Relaxed structures: F-43m GaSb(110) on P42/mnm ZnF2(110)

3 cells of GaSb(110) on 4 of ZnF2(110), with [001] along [001]; the film is strained by +2.5% and +2.2% in the plane and −1.2% along its normal. The learned potential PET-MAD placed the film on the substrate, for up to three pairs of terminations. DFT then relaxed up to 6 Å on each side of the interface, with the rest of the substrate held and the rest of the film rigid, and the same atoms of each slab alone.

The interface (96 F, 33 Ga, 33 Sb and 48 Zn atoms), relaxed in r2SCAN+rVV10:
210
Lattice="6.264 0 0 0 13.2454 0 0 0 56" pbc="T T F"
F 0.002 -0.001 6.737
F 3.134 -0.001 6.737
F 0.002 6.622 6.737
F 3.134 6.622 6.737
Zn 1.568 0.003 7.874
Zn 4.7 0.003 7.874
F 1.57 2.089 7.893
F 4.702 2.089 7.893
F 1.568 4.542 7.905
F 4.7 4.542 7.905
Zn 1.568 6.626 7.874
Zn 4.7 6.626 7.874
F 1.57 8.712 7.893
F 4.702 8.712 7.893
F 1.568 11.164 7.905
F 4.7 11.164 7.905
Zn 0.004 3.315 8.108
Zn 3.136 3.315 8.108
Zn 0.004 9.938 8.108
Zn 3.136 9.938 8.108
F 0 0.009 9.309
F 3.132 0.009 9.309
F 0 6.632 9.309
F 3.132 6.632 9.309
F 0.001 3.308 10.073
F 3.133 3.308 10.073
F 0.001 9.93 10.073
F 3.133 9.93 10.073
Zn 0.001 0 11.305
Zn 3.133 0 11.305
F 1.568 5.313 11.35
F 4.7 5.313 11.35
Zn 0.001 6.622 11.305
Zn 3.133 6.622 11.305
F 1.568 11.936 11.35
F 4.7 11.936 11.35
F 1.568 1.308 11.353
F 4.7 1.308 11.353
Zn 1.567 3.31 11.386
Zn 4.699 3.31 11.386
F 1.568 7.931 11.353
F 4.7 7.931 11.353
Zn 1.567 9.933 11.386
Zn 4.699 9.933 11.386
F 0 3.311 12.652
F 3.132 3.311 12.652
F 0 9.934 12.652
F 3.132 9.934 12.652
F 0 0 13.352
F 3.132 0 13.352
F 0 6.623 13.352
F 3.132 6.623 13.352
Zn 1.566 0 14.658
Zn 4.698 0 14.658
F 1.566 2.005 14.658
F 4.698 2.005 14.658
Zn 0 3.311 14.658
Zn 3.132 3.311 14.658
F 1.566 4.617 14.658
F 4.698 4.617 14.658
Zn 1.566 6.623 14.658
Zn 4.698 6.623 14.658
F 1.566 8.628 14.658
F 4.698 8.628 14.658
Zn 0 9.934 14.658
Zn 3.132 9.934 14.658
F 1.566 11.24 14.658
F 4.698 11.24 14.658
F 0 0 15.964
F 3.132 0 15.964
F 0 6.623 15.964
F 3.132 6.623 15.964
F 0 3.311 16.663
F 3.132 3.311 16.663
F 0 9.934 16.663
F 3.132 9.934 16.663
Zn 0 0 17.969
Zn 3.132 0 17.969
F 1.566 1.306 17.969
F 4.698 1.306 17.969
Zn 1.566 3.311 17.969
Zn 4.698 3.311 17.969
F 1.566 5.317 17.969
F 4.698 5.317 17.969
Zn 0 6.623 17.969
Zn 3.132 6.623 17.969
F 1.566 7.929 17.969
F 4.698 7.929 17.969
Zn 1.566 9.934 17.969
Zn 4.698 9.934 17.969
F 1.566 11.94 17.969
F 4.698 11.94 17.969
F 0 3.311 19.275
F 3.132 3.311 19.275
F 0 9.934 19.275
F 3.132 9.934 19.275
F 0 0 19.974
F 3.132 0 19.974
F 0 6.623 19.974
F 3.132 6.623 19.974
F 4.691 11.216 21.243
F 1.547 1.957 21.308
F 4.712 1.952 21.256
Zn 3.137 3.259 21.264
Zn 6.253 3.281 21.28
F 1.57 4.557 21.3
F 4.69 4.567 21.268
Zn 1.599 6.583 21.29
Zn 4.662 6.592 21.267
F 1.561 8.602 21.317
F 4.694 8.608 21.313
Zn 3.126 9.91 21.292
Zn 6.259 9.91 21.281
F 1.561 11.224 21.253
Zn 1.583 13.211 21.293
Zn 4.671 13.204 21.267
F 6.248 6.49 22.463
F 3.143 6.543 22.638
F 6.234 13.122 22.559
F 3.14 13.192 22.692
F 3.194 3.124 23.24
F 6.206 3.201 23.32
F 3.123 10.022 23.279
F 6.251 10.001 23.292
F 1.524 5.178 24.421
Zn 6.251 6.413 24.399
F 1.427 1.183 24.52
Zn 1.599 3.194 24.484
F 1.444 7.725 24.46
F 4.777 7.694 24.503
Zn 6.207 13.045 24.496
Zn 1.554 9.774 24.62
Zn 4.713 9.766 24.628
Zn 4.701 3.205 24.667
F 4.729 5.21 24.723
F 4.762 1.166 24.79
Zn 3.106 6.567 24.809
F 1.525 11.886 24.814
Zn 3.078 13.234 24.778
F 4.638 11.878 24.876
F 3.152 9.192 25.63
F 3.105 3.294 25.772
F 6.259 9.651 25.861
F 0.081 3.328 25.996
Sb 2.258 5.97 27.462
Sb 2.3 1.203 27.612
Ga 0.949 3.552 27.785
Sb 2.358 10.459 27.868
Ga 1.002 8.236 28.187
Ga 0.912 12.461 28.585
Sb 5.313 3.624 29.739
Ga 3.734 5.828 29.727
Ga 3.702 1.461 29.859
Sb 5.269 8.035 29.9
Ga 3.74 10.215 30.065
Sb 5.137 12.479 30.117
Sb 2.144 1.464 32.03
Ga 0.556 3.638 31.981
Sb 2.19 5.791 31.963
Ga 0.611 7.965 32.043
Sb 2.104 10.202 32.118
Ga 0.659 12.472 32.098
Ga 3.739 1.407 34.172
Sb 5.278 3.613 34.172
Ga 3.739 5.822 34.172
Sb 5.278 8.028 34.172
Ga 3.739 10.237 34.172
Sb 5.278 12.444 34.172
Sb 2.146 1.406 36.307
Ga 0.607 3.614 36.307
Sb 2.146 5.821 36.307
Ga 0.607 8.029 36.307
Sb 2.146 10.236 36.307
Ga 0.607 12.445 36.307
Ga 3.739 1.407 38.441
Sb 5.278 3.613 38.441
Ga 3.739 5.822 38.441
Sb 5.278 8.028 38.441
Ga 3.739 10.237 38.441
Sb 5.278 12.444 38.441
Sb 2.146 1.406 40.575
Ga 0.607 3.614 40.575
Sb 2.146 5.821 40.575
Ga 0.607 8.029 40.575
Sb 2.146 10.236 40.575
Ga 0.607 12.445 40.575
Ga 3.739 1.407 42.709
Sb 5.278 3.613 42.709
Ga 3.739 5.822 42.709
Sb 5.278 8.028 42.709
Ga 3.739 10.237 42.709
Sb 5.278 12.444 42.709
Ga 0.616 3.622 44.838
Ga 0.616 8.037 44.838
Ga 0.616 12.452 44.838
Sb 2.164 1.414 44.855
Sb 2.164 5.829 44.855
Sb 2.164 10.244 44.855
Sb 5.249 3.627 46.959
Sb 5.249 8.042 46.959
Sb 5.249 12.457 46.959
Ga 3.713 1.42 47.054
Ga 3.713 5.835 47.054
Ga 3.713 10.25 47.054
Ga 1.053 3.623 48.582
Ga 1.053 8.038 48.582
Ga 1.053 12.453 48.582
Sb 2.325 1.416 49.335
Sb 2.325 5.831 49.335
Sb 2.325 10.246 49.335

The strained slab of F-43m GaSb(110) alone (33 Ga and 33 Sb atoms), relaxed in r2SCAN+rVV10:
66
Lattice="6.264 0 0 0 13.2454 0 0 0 35.84" pbc="T T F"
Sb 2.614 1.102 7.035
Sb 2.615 5.517 7.034
Sb 2.614 9.932 7.035
Ga 1.343 3.31 7.783
Ga 1.344 7.724 7.783
Ga 1.343 12.14 7.783
Ga 4 1.103 9.322
Ga 4 5.518 9.321
Ga 4 9.933 9.321
Sb 5.538 3.311 9.401
Sb 5.538 7.726 9.401
Sb 5.537 12.141 9.401
Sb 2.454 1.101 11.506
Ga 0.909 3.309 11.528
Sb 2.454 5.516 11.506
Ga 0.909 7.723 11.528
Sb 2.454 9.931 11.506
Ga 0.909 12.139 11.528
Ga 4.034 1.097 13.652
Sb 5.572 3.304 13.652
Ga 4.034 5.512 13.652
Sb 5.572 7.719 13.652
Ga 4.034 9.928 13.652
Sb 5.572 12.134 13.652
Sb 2.44 1.096 15.786
Ga 0.902 3.305 15.786
Sb 2.44 5.512 15.786
Ga 0.902 7.72 15.786
Sb 2.44 9.927 15.786
Ga 0.902 12.135 15.786
Ga 4.034 1.097 17.921
Sb 5.572 3.304 17.921
Ga 4.034 5.512 17.921
Sb 5.572 7.719 17.921
Ga 4.034 9.928 17.921
Sb 5.572 12.134 17.921
Sb 2.44 1.096 20.055
Ga 0.902 3.305 20.055
Sb 2.44 5.512 20.055
Ga 0.902 7.72 20.055
Sb 2.44 9.927 20.055
Ga 0.902 12.135 20.055
Ga 4.034 1.097 22.189
Sb 5.572 3.304 22.189
Ga 4.034 5.512 22.189
Sb 5.572 7.719 22.189
Ga 4.034 9.928 22.189
Sb 5.572 12.134 22.189
Sb 2.458 1.104 24.335
Ga 0.911 3.312 24.318
Sb 2.458 5.519 24.335
Ga 0.911 7.727 24.318
Sb 2.458 9.934 24.335
Ga 0.911 12.143 24.318
Sb 5.544 3.318 26.439
Sb 5.544 7.733 26.439
Sb 5.544 12.148 26.439
Ga 4.008 1.111 26.534
Ga 4.008 5.526 26.534
Ga 4.008 9.941 26.534
Ga 1.348 3.313 28.062
Ga 1.348 7.729 28.062
Ga 1.348 12.144 28.062
Sb 2.619 1.106 28.815
Sb 2.619 5.521 28.815
Sb 2.619 9.937 28.815
